Relaxed crystal structures

TlAgS (Pbca), relaxed in r2SCAN:
{"group": "Pbca", "cell": {"a": 11.501, "b": 6.713, "c": 7.539}, "sites": [["Ag", "8c", 0.2238, 0.0874, 0.1531], ["Tl", "8c", 0.9422, 0.2873, 0.0826], ["S", "8c", 0.144, 0.3853, 0.3461]]}

CsHgSb (Pbca), relaxed in r2SCAN:
{"group": "Pbca", "cell": {"a": 13.666, "b": 8.641, "c": 8.143}, "sites": [["Hg", "8c", 0.2115, 0.1081, 0.1502], ["Cs", "8c", 0.9386, 0.2759, 0.0364], ["Sb", "8c", 0.1649, 0.3928, 0.3082]]}

TlAuTe (Pbca), relaxed in r2SCAN:
{"group": "Pbca", "cell": {"a": 14.292, "b": 6.928, "c": 7.683}, "sites": [["Au", "8c", 0.2489, -0.0015, 0.1138], ["Tl", "8c", 0.9074, 0.4458, 0.1401], ["Te", "8c", 0.1253, 0.4716, 0.3617]]}

NaCdSb (Pbca), relaxed in r2SCAN:
{"group": "Pbca", "cell": {"a": 9.823, "b": 8.256, "c": 7.893}, "sites": [["Cd", "8c", 0.1328, 0.0837, 0.1712], ["Na", "8c", 0.8983, 0.2923, 0.0052], ["Sb", "8c", 0.1292, 0.4148, 0.2926]]}

NaMgBi (Pbca), relaxed in r2SCAN:
{"group": "Pbca", "cell": {"a": 9.968, "b": 8.467, "c": 7.931}, "sites": [["Mg", "8c", 0.1278, 0.0785, 0.1665], ["Na", "8c", 0.898, 0.2965, 0.0043], ["Bi", "8c", 0.1304, 0.4111, 0.2851]]}

NaCdAs (Pbca), relaxed in HSEsol:
{"group": "Pbca", "cell": {"a": 9.213, "b": 7.719, "c": 7.4}, "sites": [["Cd", "8c", 0.1346, 0.0823, 0.1771], ["Na", "8c", 0.8999, 0.2937, 0.0085], ["As", "8c", 0.1284, 0.4139, 0.2974]]}

CdSe2 (Pbca), relaxed in HSEsol:
{"group": "Pbca", "cell": {"a": 6.593, "b": 6.614, "c": 13.317}, "sites": [["Cd", "8c", 0.008, 0.1933, 0.1295], ["Se", "8c", 0.1047, 0.0855, 0.3255], ["Se", "8c", 0.1017, 0.7048, 0.5758]]}

NaZnSb (Pbca), relaxed in r2SCAN:
{"group": "Pbca", "cell": {"a": 9.311, "b": 7.822, "c": 7.576}, "sites": [["Zn", "8c", 0.1312, 0.0848, 0.1715], ["Na", "8c", 0.8976, 0.2895, -0.0001], ["Sb", "8c", 0.1321, 0.415, 0.295]]}

TlAuS (Cmce), relaxed in r2SCAN:
{"group": "Cmce", "cell": {"a": 6.208, "b": 6.925, "c": 14.533}, "sites": [["Tl", "8f", 0, 0.1808, 0.0818], ["Au", "8f", 0, 0.0818, 0.7511], ["S", "8f", 0, 0.1662, 0.3594]]}

KCdAs (Pbca), relaxed in r2SCAN:
{"group": "Pbca", "cell": {"a": 12.143, "b": 7.819, "c": 7.503}, "sites": [["Cd", "8c", 0.2067, 0.1139, 0.1558], ["K", "8c", 0.9429, 0.2764, 0.0392], ["As", "8c", 0.1516, 0.4057, 0.3106]]}
